Relaxed structures from a DFT study of Ta in place of Hf at the 180° domain wall on (010) in polar orthorhombic (Pca21) HfO2

They can include metastable forms and reference structures, such as a clean host or a free molecule. Learned potentials proposed many of the starting structures, and made any amorphous part.

The defect with the wall at one place (Hf55O112Ta, charge +1), relaxed in r2SCAN+rVV10:
168
Lattice="5.0433 5.2312 0 -5.0433 5.2312 0 0.0001 0.0002 35.0619" pbc="T T T"
O -1.254 1.37 0.221
O -3.775 6.487 0.221
O 1.268 6.487 0.221
O -1.253 6.6 0.222
Hf 0.041 2.801 1.163
Hf -2.48 5.055 1.162
Hf 2.563 5.055 1.162
Hf 0.042 8.032 1.163
O -3.128 3.283 2.106
O 1.915 3.283 2.106
O -0.607 4.571 2.106
O -0.607 9.803 2.106
O -0.604 1.95 2.883
O -3.126 5.903 2.883
O 1.917 5.903 2.883
O -0.604 7.181 2.883
Hf 0.053 0.179 3.847
Hf 0.053 5.41 3.847
Hf -2.468 7.674 3.846
Hf 2.575 7.674 3.846
O -1.21 3.858 4.788
O -3.731 3.993 4.788
O 1.312 3.993 4.788
O -1.21 9.09 4.788
O 1.31 1.377 5.218
O -1.211 6.474 5.218
O 3.832 6.474 5.218
O 1.31 6.609 5.218
Hf 0.052 2.793 6.166
Hf -2.469 5.057 6.166
Hf 2.574 5.057 6.166
Hf 0.052 8.025 6.167
O -3.128 3.285 7.123
O 1.916 3.285 7.123
O -0.606 4.565 7.124
O -0.606 9.796 7.123
O -0.613 1.952 7.901
O -3.134 5.896 7.901
O 1.909 5.897 7.901
O -0.612 7.184 7.901
Hf 0.035 0.182 8.851
Hf 0.035 5.413 8.85
Hf -2.487 7.667 8.85
Hf 2.556 7.667 8.85
O 1.26 3.866 9.785
O -1.262 3.981 9.785
O 3.781 3.981 9.786
O 1.259 9.097 9.785
O 1.287 1.368 10.24
O -1.235 6.479 10.239
O 3.809 6.479 10.239
O 1.287 6.599 10.24
Hf -0.013 2.795 11.154
Hf -2.534 5.051 11.153
Hf 2.509 5.051 11.154
Hf -0.013 8.026 11.154
O -1.883 3.284 12.127
O 3.16 3.284 12.128
O 0.638 4.561 12.127
O 0.639 9.791 12.128
O 0.619 1.948 12.9
O -1.903 5.896 12.9
O 3.141 5.897 12.899
O 0.618 7.179 12.9
Hf -0.043 0.175 13.837
Hf -0.044 5.405 13.838
Hf -2.565 7.67 13.838
Hf 2.478 7.671 13.837
O 1.226 3.849 14.813
O -1.296 3.993 14.816
O 3.749 3.994 14.815
O 1.225 9.081 14.818
O -1.309 1.384 15.232
O -3.831 6.459 15.236
O 1.212 6.461 15.234
O -1.309 6.614 15.234
Hf -0.041 2.782 16.164
Hf -2.562 5.057 16.166
Hf 2.482 5.06 16.161
Hf -0.041 8.016 16.163
O -1.872 3.305 17.175
O 3.169 3.307 17.171
O 0.651 4.536 17.165
O 0.654 9.762 17.186
O 0.627 1.93 17.904
O -1.896 5.912 17.899
O 3.149 5.916 17.897
O 0.624 7.165 17.901
Hf -0.056 5.394 18.838
Hf -2.584 7.676 18.842
Hf 2.453 7.674 18.85
Hf -0.065 0.17 18.852
O 1.206 3.833 19.843
O -1.312 4.006 19.842
O 3.726 4.007 19.844
O 1.201 9.065 19.894
O -1.338 1.395 20.245
O 1.186 6.434 20.238
O -1.33 6.619 20.24
O -3.859 6.445 20.266
Hf -0.067 2.783 21.18
Hf -2.564 5.069 21.178
Hf 2.462 5.057 21.185
Hf -0.072 7.985 21.186
O -1.903 3.306 22.182
O 3.141 3.287 22.173
O 0.649 4.509 22.21
O 0.584 9.797 22.277
O 0.579 1.882 22.93
O -1.882 5.923 22.887
O 3.237 5.892 22.914
O 0.67 7.14 22.876
Ta -0.052 0.172 23.882
Hf -0.061 5.404 23.881
Hf -2.589 7.679 23.86
Hf 2.471 7.684 23.876
O -1.327 4.022 24.842
O 3.755 4.074 24.796
O 1.175 9.097 24.793
O 1.213 3.815 24.856
O -1.287 1.388 25.212
O -3.87 6.385 25.177
O 1.212 6.463 25.237
O -1.334 6.662 25.23
Hf -0.062 2.799 26.231
Hf -2.571 5.066 26.233
Hf 2.464 5.074 26.23
Hf -0.049 8.023 26.229
O -1.889 3.301 27.17
O 3.166 3.314 27.16
O 0.635 4.554 27.183
O 0.649 9.775 27.176
O 0.681 1.916 27.875
O -1.854 5.933 27.896
O 3.187 5.937 27.894
O 0.659 7.16 27.899
Hf -0.028 0.176 28.909
Hf -0.029 5.409 28.916
Hf -2.547 7.685 28.905
Hf 2.488 7.683 28.916
O 1.221 3.848 29.835
O -1.302 4.008 29.835
O 3.743 4.008 29.833
O 1.219 9.083 29.839
O -3.805 6.474 30.246
O -1.283 1.386 30.252
O 1.239 6.474 30.257
O -1.286 6.62 30.255
Hf -0.034 2.798 31.237
Hf -2.557 5.063 31.237
Hf 2.488 5.06 31.237
Hf -0.036 8.03 31.239
O -1.895 3.288 32.169
O 3.149 3.288 32.17
O 0.627 4.573 32.168
O 0.626 9.805 32.169
O 0.65 1.95 32.94
O -1.873 5.908 32.941
O 3.171 5.909 32.941
O 0.648 7.183 32.942
Hf -0.005 0.185 33.922
Hf -0.004 5.416 33.921
Hf -2.526 7.672 33.921
Hf 2.517 7.673 33.92
O -1.225 3.867 34.829
O -3.747 3.99 34.829
O 1.296 3.989 34.829
O -1.225 9.099 34.829

The defect with the wall at one place (Hf55O112Ta, charge +1), relaxed in r2SCAN+rVV10:
168
Lattice="5.0433 5.2312 0 -5.0433 5.2312 0 0.0001 0.0002 35.0619" pbc="T T T"
O -1.227 1.368 0.232
O -3.749 6.478 0.231
O 1.294 6.478 0.231
O -1.227 6.599 0.232
Hf 0.073 2.795 1.145
Hf -2.448 5.05 1.145
Hf 2.594 5.05 1.145
Hf 0.073 8.026 1.145
O -3.1 3.284 2.119
O 1.943 3.284 2.119
O -0.578 4.561 2.118
O -0.579 9.791 2.119
O -0.559 1.947 2.891
O -3.08 5.896 2.891
O 1.963 5.895 2.892
O -0.558 7.179 2.892
Hf 0.104 0.174 3.829
Hf 0.104 5.404 3.83
Hf -2.417 7.67 3.828
Hf 2.625 7.669 3.829
O -1.165 3.848 4.804
O -3.688 3.994 4.807
O 1.357 3.992 4.808
O -1.164 9.081 4.809
O -1.151 1.227 5.227
O -1.152 6.461 5.225
O -3.673 6.614 5.223
O 1.37 6.613 5.225
Hf 0.102 2.782 6.154
Hf -2.421 5.059 6.152
Hf 2.623 5.056 6.157
Hf 0.102 8.015 6.154
O -3.107 3.306 7.162
O 1.933 3.304 7.166
O -0.589 4.536 7.156
O -0.592 9.762 7.176
O -0.565 1.929 7.894
O -3.087 5.914 7.888
O 1.958 5.911 7.89
O -0.562 7.164 7.892
Hf 0.128 0.169 8.843
Hf 0.118 5.393 8.828
Hf -2.391 7.673 8.841
Hf 2.646 7.675 8.832
O -1.144 3.832 9.833
O -3.664 4.006 9.835
O 1.374 4.005 9.832
O -1.138 9.064 9.885
O -1.124 6.433 10.229
O -3.643 6.625 10.235
O 1.392 6.617 10.23
O -1.122 1.212 10.256
Hf 0.13 2.781 11.17
Hf -2.4 5.055 11.175
Hf 2.626 5.069 11.168
Hf 0.135 7.983 11.176
O -3.079 3.285 12.164
O 1.965 3.305 12.172
O -0.588 4.507 12.201
O -0.522 9.796 12.268
O -0.517 1.88 12.92
O -3.175 5.892 12.904
O 1.943 5.922 12.877
O -0.607 7.139 12.866
Ta 0.116 0.17 13.872
Hf 0.124 5.402 13.871
Hf -2.408 7.683 13.867
Hf 2.651 7.677 13.85
O -1.15 3.813 14.846
O 1.39 4.021 14.833
O -3.692 4.072 14.787
O -1.111 9.095 14.784
O -1.11 1.152 15.168
O -1.148 6.462 15.227
O -3.693 6.617 15.203
O 1.398 6.659 15.22
Hf 0.124 2.796 16.222
Hf -2.401 5.072 16.22
Hf 2.634 5.065 16.223
Hf 0.111 8.021 16.219
O -3.103 3.311 17.15
O 1.952 3.299 17.16
O -0.573 4.552 17.173
O -0.586 9.773 17.167
O -0.619 1.914 17.864
O -3.125 5.935 17.885
O 1.916 5.931 17.887
O -0.596 7.159 17.89
Hf 0.09 0.173 18.899
Hf 0.091 5.407 18.907
Hf -2.426 7.681 18.907
Hf 2.609 7.683 18.895
O -1.16 3.846 19.826
O -3.681 4.006 19.823
O 1.364 4.006 19.826
O -1.158 9.081 19.83
O -1.176 1.241 20.236
O -1.177 6.472 20.247
O -3.699 6.616 20.243
O 1.347 6.618 20.245
Hf 0.095 2.796 21.227
Hf -2.427 5.059 21.228
Hf 2.619 5.061 21.228
Hf 0.097 8.028 21.23
O -3.088 3.287 22.161
O 1.956 3.287 22.16
O -0.567 4.571 22.159
O -0.565 9.803 22.16
O -0.59 1.949 22.93
O -3.11 5.907 22.931
O 1.933 5.907 22.932
O -0.587 7.181 22.933
Hf 0.065 0.184 23.912
Hf 0.065 5.415 23.911
Hf -2.457 7.672 23.911
Hf 2.586 7.671 23.912
O 1.286 3.866 24.82
O -1.236 3.988 24.82
O 3.807 3.989 24.82
O 1.285 9.097 24.82
O -1.208 1.255 25.274
O 1.314 1.369 25.274
O -1.208 6.486 25.274
O 1.314 6.599 25.275
Hf 0.018 2.8 26.216
Hf -2.503 5.054 26.215
Hf 2.54 5.054 26.215
Hf 0.018 8.031 26.216
O -1.855 3.283 27.159
O -4.376 4.571 27.159
O 0.667 4.571 27.159
O -1.855 8.514 27.159
O 0.664 1.95 27.936
O -1.857 5.903 27.936
O 3.186 5.903 27.936
O 0.664 7.181 27.936
Hf 0.006 0.178 28.9
Hf 0.006 5.41 28.9
Hf -2.515 7.673 28.9
Hf 2.528 7.673 28.9
O 1.269 3.858 29.842
O -1.252 3.993 29.842
O 3.791 3.993 29.842
O 1.269 9.089 29.842
O -1.251 1.377 30.271
O -3.772 6.474 30.271
O 1.271 6.474 30.271
O -1.251 6.608 30.272
Hf 0.007 2.793 31.22
Hf -2.514 5.057 31.22
Hf 2.529 5.057 31.22
Hf 0.007 8.024 31.22
O -1.856 3.285 32.177
O -4.377 4.564 32.178
O 0.666 4.564 32.177
O -1.856 8.516 32.177
O 0.673 1.952 32.954
O -1.848 5.896 32.954
O 3.195 5.897 32.954
O 0.673 7.183 32.954
Hf 0.025 0.181 33.904
Hf 0.025 5.412 33.904
Hf -2.497 7.666 33.904
Hf 2.547 7.666 33.904
O -1.2 3.866 34.839
O -3.721 3.981 34.84
O 1.322 3.981 34.839
O -1.2 9.097 34.839

The defect with the wall at one place (Hf55O112Ta, charge +1), relaxed in r2SCAN+rVV10:
168
Lattice="5.0433 5.2312 0 -5.0433 5.2312 0 0.0001 0.0002 35.0619" pbc="T T T"
O -1.264 1.367 0.228
O -3.785 6.481 0.228
O 1.258 6.481 0.228
O -1.264 6.598 0.228
Hf 0.033 2.796 1.156
Hf -2.489 5.051 1.156
Hf 2.554 5.051 1.156
Hf 0.033 8.028 1.156
O -3.138 3.281 2.113
O 1.905 3.281 2.113
O -0.617 4.566 2.113
O -0.617 9.797 2.113
O -0.608 1.949 2.89
O -3.13 5.897 2.89
O 1.913 5.897 2.89
O -0.608 7.18 2.89
Hf 0.048 0.176 3.841
Hf 0.049 5.407 3.84
Hf -2.473 7.67 3.84
Hf 2.57 7.67 3.84
O -1.219 3.856 4.796
O -3.741 3.989 4.795
O 1.302 3.989 4.796
O -1.219 9.087 4.795
O 1.308 1.375 5.226
O -1.213 6.47 5.225
O 3.83 6.47 5.225
O 1.309 6.606 5.226
Hf 0.046 2.79 6.16
Hf -2.475 5.055 6.16
Hf 2.568 5.055 6.161
Hf 0.046 8.021 6.16
O -3.136 3.285 7.132
O 1.909 3.284 7.13
O -0.614 4.559 7.132
O -0.614 9.791 7.13
O -0.614 1.952 7.907
O -3.136 5.892 7.908
O 1.907 5.892 7.908
O -0.614 7.183 7.908
Hf 0.033 0.18 8.844
Hf 0.032 5.41 8.845
Hf -2.489 7.663 8.845
Hf 2.554 7.664 8.845
O 1.258 3.864 9.79
O -1.263 3.976 9.794
O 3.781 3.977 9.793
O 1.258 9.097 9.795
O 1.286 1.366 10.249
O -1.235 6.474 10.248
O 3.808 6.474 10.245
O 1.287 6.6 10.248
Hf -0.017 2.79 11.149
Hf 2.506 5.05 11.146
Hf -0.017 8.024 11.148
Hf -2.538 5.048 11.15
O -1.884 3.284 12.14
O 3.157 3.286 12.135
O 0.639 4.556 12.129
O 0.641 9.782 12.149
O 0.608 1.946 12.909
O -1.915 5.894 12.905
O 3.13 5.898 12.903
O 0.605 7.181 12.907
Hf -0.062 0.173 13.838
Hf -0.052 5.397 13.824
Hf -2.58 7.671 13.828
Hf 2.457 7.669 13.836
O 1.212 3.839 14.821
O -1.306 3.998 14.82
O 3.733 3.999 14.822
O 1.207 9.071 14.873
O -1.33 1.388 15.233
O 1.194 6.438 15.227
O -1.321 6.612 15.229
O -3.85 6.449 15.254
Hf -0.061 2.783 16.16
Hf -2.557 5.066 16.159
Hf 2.469 5.053 16.166
Hf -0.066 7.985 16.168
O -1.901 3.303 17.162
O 3.143 3.284 17.153
O 0.652 4.508 17.191
O 0.586 9.797 17.257
O 0.578 1.881 17.914
O -1.882 5.921 17.87
O 3.236 5.89 17.898
O 0.669 7.14 17.86
Hf -2.587 7.677 18.842
Ta -0.052 0.171 18.864
Hf -0.06 5.402 18.863
Hf 2.473 7.683 18.858
O 1.213 3.813 19.837
O -1.327 4.019 19.823
O 3.755 4.071 19.778
O 1.175 9.096 19.775
O -1.286 1.385 20.195
O -3.87 6.384 20.16
O 1.212 6.462 20.22
O -1.334 6.659 20.212
Hf -0.06 2.797 21.214
Hf -2.571 5.064 21.215
Hf 2.465 5.072 21.211
Hf -0.049 8.02 21.21
O 3.167 3.312 22.143
O -1.888 3.299 22.153
O 0.637 4.551 22.166
O 0.65 9.771 22.161
O 0.68 1.912 22.855
O -1.856 5.931 22.877
O 3.185 5.936 22.875
O 0.657 7.157 22.881
Hf -0.032 0.171 23.89
Hf -0.033 5.405 23.898
Hf -2.551 7.684 23.886
Hf 2.483 7.682 23.897
O 1.215 3.841 24.823
O -1.308 4.01 24.823
O 3.737 4.01 24.821
O 1.214 9.076 24.828
O -1.287 1.39 25.231
O -3.809 6.466 25.225
O 1.235 6.465 25.235
O -1.289 6.623 25.234
Hf -0.036 2.791 26.222
Hf -2.56 5.064 26.223
Hf 2.486 5.061 26.224
Hf -0.038 8.023 26.225
O -1.876 3.301 27.174
O 3.168 3.301 27.175
O 0.646 4.554 27.173
O 0.645 9.787 27.174
O 0.662 1.929 27.905
O -1.861 5.924 27.907
O 3.182 5.925 27.906
O 0.66 7.162 27.908
Hf -0.027 0.175 28.907
Hf -0.027 5.405 28.905
Hf -2.548 7.679 28.906
Hf 2.495 7.679 28.905
O 1.227 3.85 29.841
O -1.294 4.002 29.842
O 3.749 4.002 29.842
O 1.227 9.082 29.842
O -1.285 1.382 30.261
O -3.807 6.471 30.262
O 1.237 6.471 30.261
O -1.285 6.613 30.262
Hf -0.033 2.794 31.231
Hf -2.554 5.058 31.23
Hf 2.489 5.058 31.23
Hf -0.033 8.025 31.23
O -1.895 3.284 32.175
O 3.148 3.284 32.175
O 0.627 4.567 32.175
O 0.627 9.798 32.175
O 0.64 1.95 32.949
O -1.881 5.901 32.949
O 3.162 5.901 32.949
O 0.64 7.181 32.949
Hf -0.012 0.181 33.914
Hf -0.012 5.412 33.914
Hf -2.534 7.668 33.914
Hf 2.51 7.668 33.914
O -1.236 3.865 34.836
O -3.758 3.983 34.836
O 1.286 3.983 34.836
O -1.236 9.097 34.835

The defect with the wall at one place (Hf55O112Ta, charge +1), relaxed in r2SCAN+rVV10:
168
Lattice="5.0433 5.2312 0 -5.0433 5.2312 0 0.0001 0.0002 35.0619" pbc="T T T"
O -1.268 1.367 0.228
O -3.789 6.482 0.228
O 1.254 6.482 0.228
O -1.268 6.598 0.228
Hf 0.028 2.796 1.157
Hf -2.494 5.052 1.157
Hf 2.55 5.052 1.157
Hf 0.028 8.027 1.157
O -3.146 3.283 2.115
O 1.898 3.283 2.115
O -0.624 4.564 2.115
O -0.624 9.796 2.115
O -0.615 1.949 2.889
O -3.137 5.898 2.889
O 1.906 5.898 2.889
O -0.615 7.18 2.889
Hf 0.043 0.176 3.841
Hf 0.043 5.407 3.84
Hf -2.479 7.671 3.84
Hf 2.565 7.671 3.84
O -1.225 3.852 4.802
O -3.747 3.993 4.802
O 1.296 3.993 4.802
O -1.225 9.083 4.801
O 1.302 1.381 5.223
O -1.22 6.464 5.223
O 3.823 6.464 5.223
O 1.302 6.613 5.223
Hf 0.036 2.786 6.164
Hf -2.486 5.058 6.164
Hf 2.558 5.058 6.164
Hf 0.036 8.018 6.164
O -3.17 3.301 7.154
O 1.875 3.3 7.153
O -0.648 4.543 7.155
O -0.648 9.775 7.153
O -0.64 1.934 7.891
O -3.162 5.909 7.892
O 1.88 5.909 7.891
O -0.641 7.165 7.891
Hf 0.039 0.171 8.847
Hf 0.037 5.403 8.848
Hf -2.484 7.671 8.847
Hf 2.559 7.671 8.846
O -1.234 3.848 9.824
O -3.752 3.994 9.827
O 1.289 3.993 9.822
O -1.231 9.079 9.822
O 1.305 1.378 10.245
O -1.218 6.463 10.243
O 3.827 6.463 10.242
O 1.305 6.613 10.243
Hf 0.036 2.785 11.171
Hf -2.485 5.057 11.174
Hf 2.56 5.056 11.169
Hf 0.037 8.019 11.173
O -3.157 3.295 12.172
O 1.895 3.286 12.156
O -0.626 4.554 12.151
O -0.628 9.787 12.158
O -0.625 1.951 12.932
O -3.145 5.889 12.939
O 1.901 5.894 12.922
O -0.625 7.182 12.928
Hf 0.034 5.407 13.846
Hf 0.023 0.178 13.859
Hf -2.498 7.665 13.856
Hf 2.544 7.663 13.864
O 1.251 3.863 14.813
O -1.268 3.979 14.812
O 3.772 3.978 14.816
O 1.243 9.099 14.867
O 1.282 1.365 15.285
O -1.233 6.469 15.262
O 3.802 6.471 15.265
O 1.281 6.588 15.258
Hf -0.03 2.794 16.162
Hf 2.503 5.043 16.166
Hf -2.529 5.061 16.162
Hf -0.032 7.995 16.169
O -1.905 3.282 17.142
O 3.139 3.264 17.136
O 0.648 4.527 17.174
O 0.58 9.813 17.243
O 0.564 1.892 17.933
O -1.899 5.902 17.897
O 3.223 5.876 17.921
O 0.65 7.155 17.886
Hf -2.577 7.672 18.845
Ta -0.045 0.175 18.868
Hf -0.053 5.404 18.867
Hf 2.479 7.679 18.86
O 1.223 3.819 19.832
O -1.317 4.01 19.82
O 3.766 4.062 19.776
O 1.185 9.104 19.77
O -1.276 1.378 20.202
O -3.86 6.39 20.167
O 1.223 6.467 20.226
O -1.323 6.652 20.22
Hf -0.051 2.796 21.213
Hf -2.561 5.062 21.214
Hf 2.474 5.069 21.21
Hf -0.039 8.021 21.21
O 3.172 3.309 22.142
O -1.882 3.296 22.151
O 0.642 4.552 22.164
O 0.656 9.773 22.159
O 0.682 1.913 22.858
O -1.854 5.928 22.879
O 3.188 5.933 22.878
O 0.659 7.159 22.884
Hf -0.028 0.171 23.891
Hf -0.029 5.405 23.898
Hf -2.547 7.682 23.887
Hf 2.488 7.681 23.898
O 1.22 3.841 24.823
O -1.304 4.009 24.823
O 3.741 4.009 24.821
O 1.218 9.076 24.828
O -1.282 1.389 25.232
O -3.805 6.466 25.226
O 1.239 6.465 25.236
O -1.285 6.622 25.234
Hf -0.033 2.791 26.223
Hf -2.556 5.064 26.223
Hf 2.49 5.061 26.223
Hf -0.034 8.023 26.225
O -1.873 3.3 27.174
O 3.171 3.3 27.175
O 0.649 4.554 27.173
O 0.648 9.787 27.174
O 0.663 1.929 27.906
O -1.859 5.924 27.907
O 3.184 5.925 27.906
O 0.662 7.161 27.908
Hf -0.026 0.175 28.907
Hf -0.026 5.405 28.906
Hf -2.547 7.678 28.907
Hf 2.496 7.679 28.906
O 1.228 3.85 29.842
O -1.294 4.002 29.842
O 3.749 4.002 29.842
O 1.228 9.082 29.842
O -1.285 1.382 30.262
O -3.807 6.471 30.262
O 1.237 6.471 30.262
O -1.285 6.612 30.262
Hf -0.033 2.794 31.231
Hf -2.555 5.058 31.23
Hf 2.488 5.058 31.23
Hf -0.033 8.025 31.231
O -1.896 3.284 32.175
O 3.147 3.284 32.175
O 0.626 4.567 32.175
O 0.626 9.799 32.175
O 0.638 1.949 32.949
O -1.883 5.901 32.949
O 3.16 5.902 32.949
O 0.638 7.18 32.949
Hf -0.015 0.181 33.914
Hf -0.015 5.412 33.914
Hf -2.536 7.668 33.914
Hf 2.507 7.668 33.914
O -1.24 3.866 34.836
O -3.762 3.984 34.837
O 1.282 3.984 34.837
O -1.24 9.097 34.836

The defect with the wall at one place (Hf55O112Ta, charge +1), relaxed in r2SCAN+rVV10:
168
Lattice="5.0433 5.2312 0 -5.0433 5.2312 0 0.0001 0.0002 35.0619" pbc="T T T"
O -1.215 1.367 0.223
O -3.736 6.482 0.223
O 1.307 6.482 0.223
O -1.215 6.598 0.223
Hf 0.082 2.796 1.152
Hf -2.44 5.052 1.152
Hf 2.603 5.051 1.152
Hf 0.082 8.027 1.152
O -3.092 3.283 2.111
O 1.951 3.283 2.111
O -0.57 4.564 2.111
O -0.57 9.795 2.111
O -0.56 1.948 2.885
O -3.082 5.898 2.885
O 1.961 5.899 2.885
O -0.56 7.179 2.885
Hf 0.099 0.175 3.837
Hf 0.099 5.407 3.836
Hf -2.422 7.671 3.836
Hf 2.621 7.671 3.836
O -1.168 3.851 4.799
O -3.69 3.994 4.799
O 1.353 3.994 4.799
O -1.168 9.083 4.799
O -1.163 1.232 5.219
O -1.163 6.463 5.219
O -3.684 6.614 5.219
O 1.359 6.614 5.219
Hf 0.093 2.786 6.161
Hf -2.428 5.059 6.161
Hf 2.614 5.059 6.161
Hf 0.093 8.017 6.161
O -3.115 3.303 7.154
O 1.928 3.302 7.154
O -0.593 4.542 7.153
O -0.594 9.773 7.154
O -0.584 1.933 7.887
O -3.105 5.911 7.887
O 1.939 5.91 7.887
O -0.583 7.164 7.887
Hf 0.099 0.172 8.843
Hf 0.099 5.401 8.845
Hf -2.422 7.674 8.844
Hf 2.621 7.672 8.844
O -1.17 3.843 9.826
O -3.692 4 9.828
O 1.352 3.998 9.829
O -1.169 9.076 9.83
O -1.154 1.224 10.24
O -1.155 6.457 10.238
O -3.676 6.619 10.236
O 1.367 6.618 10.238
Hf 0.097 2.782 11.174
Hf -2.426 5.061 11.171
Hf 2.618 5.058 11.175
Hf 0.097 8.015 11.173
O -3.114 3.306 12.179
O 1.927 3.304 12.183
O -0.595 4.538 12.173
O -0.599 9.764 12.193
O -0.579 1.931 12.914
O -3.1 5.915 12.908
O 1.945 5.91 12.91
O -0.575 7.167 12.912
Hf 0.101 5.396 13.848
Hf 0.11 0.172 13.862
Hf -2.408 7.673 13.861
Hf 2.628 7.674 13.852
O -1.162 3.839 14.841
O -3.684 4.001 14.845
O 1.356 4 14.845
O -1.157 9.073 14.897
O -1.142 1.221 15.28
O -1.143 6.444 15.253
O -3.663 6.618 15.257
O 1.372 6.609 15.255
Hf 0.112 2.788 16.182
Hf -2.416 5.052 16.188
Hf 2.609 5.067 16.188
Hf 0.119 7.991 16.191
O -3.058 3.264 17.148
O 1.974 3.286 17.165
O -0.57 4.531 17.186
O -0.509 9.813 17.258
O -3.178 5.869 17.942
O 1.947 5.902 17.926
O -0.605 7.163 17.909
O -0.527 1.896 17.96
Ta 0.057 0.189 18.893
Hf 0.081 5.411 18.889
Hf -2.457 7.659 18.878
Hf 2.596 7.685 18.877
O 1.253 9.148 19.743
O 1.303 3.855 19.814
O -1.235 3.982 19.807
O 3.835 4.03 19.77
O 1.289 1.341 20.226
O 3.874 6.442 20.215
O -1.203 6.49 20.253
O 1.34 6.635 20.257
Hf 0.025 2.806 21.208
Hf -2.493 5.058 21.205
Hf 2.538 5.055 21.205
Hf 0.025 8.035 21.205
O -1.856 3.271 22.119
O -4.362 4.565 22.13
O 0.669 4.574 22.134
O -1.853 8.51 22.112
O 0.684 1.941 22.896
O -1.847 5.906 22.903
O 3.204 5.912 22.893
O 0.669 7.178 22.904
Hf 0.018 0.176 23.89
Hf 0.014 5.409 23.896
Hf -2.505 7.677 23.888
Hf 2.534 7.677 23.891
O 1.268 3.851 24.814
O -1.255 3.999 24.812
O 3.79 4 24.809
O 1.268 9.083 24.816
O -1.235 1.383 25.231
O -3.756 6.47 25.232
O 1.287 6.469 25.234
O -1.236 6.615 25.236
Hf 0.016 2.791 26.216
Hf -2.506 5.06 26.217
Hf 2.538 5.06 26.216
Hf 0.016 8.024 26.218
O -1.826 3.297 27.166
O -4.349 4.555 27.166
O 0.695 4.555 27.165
O -1.826 8.529 27.166
O 0.707 1.931 27.903
O -1.815 5.921 27.904
O 3.229 5.921 27.903
O 0.707 7.162 27.903
Hf 0.023 0.174 28.901
Hf 0.023 5.405 28.9
Hf -2.499 7.677 28.9
Hf 2.545 7.678 28.9
O 1.278 3.85 29.836
O -1.244 4.001 29.836
O 3.799 4.001 29.836
O 1.278 9.082 29.836
O -1.235 1.381 30.256
O -3.757 6.47 30.256
O 1.287 6.47 30.256
O -1.235 6.612 30.256
Hf 0.017 2.794 31.225
Hf -2.504 5.057 31.225
Hf 2.539 5.057 31.225
Hf 0.017 8.025 31.225
O -1.845 3.284 32.17
O -4.366 4.566 32.17
O 0.677 4.566 32.17
O -1.845 8.515 32.17
O 0.69 1.949 32.944
O -1.832 5.901 32.944
O 3.212 5.901 32.944
O 0.69 7.18 32.944
Hf 0.038 0.181 33.909
Hf 0.037 5.412 33.91
Hf -2.484 7.668 33.909
Hf 2.559 7.668 33.909
O -1.187 3.865 34.832
O -3.708 3.983 34.832
O 1.335 3.983 34.832
O -1.187 9.096 34.832
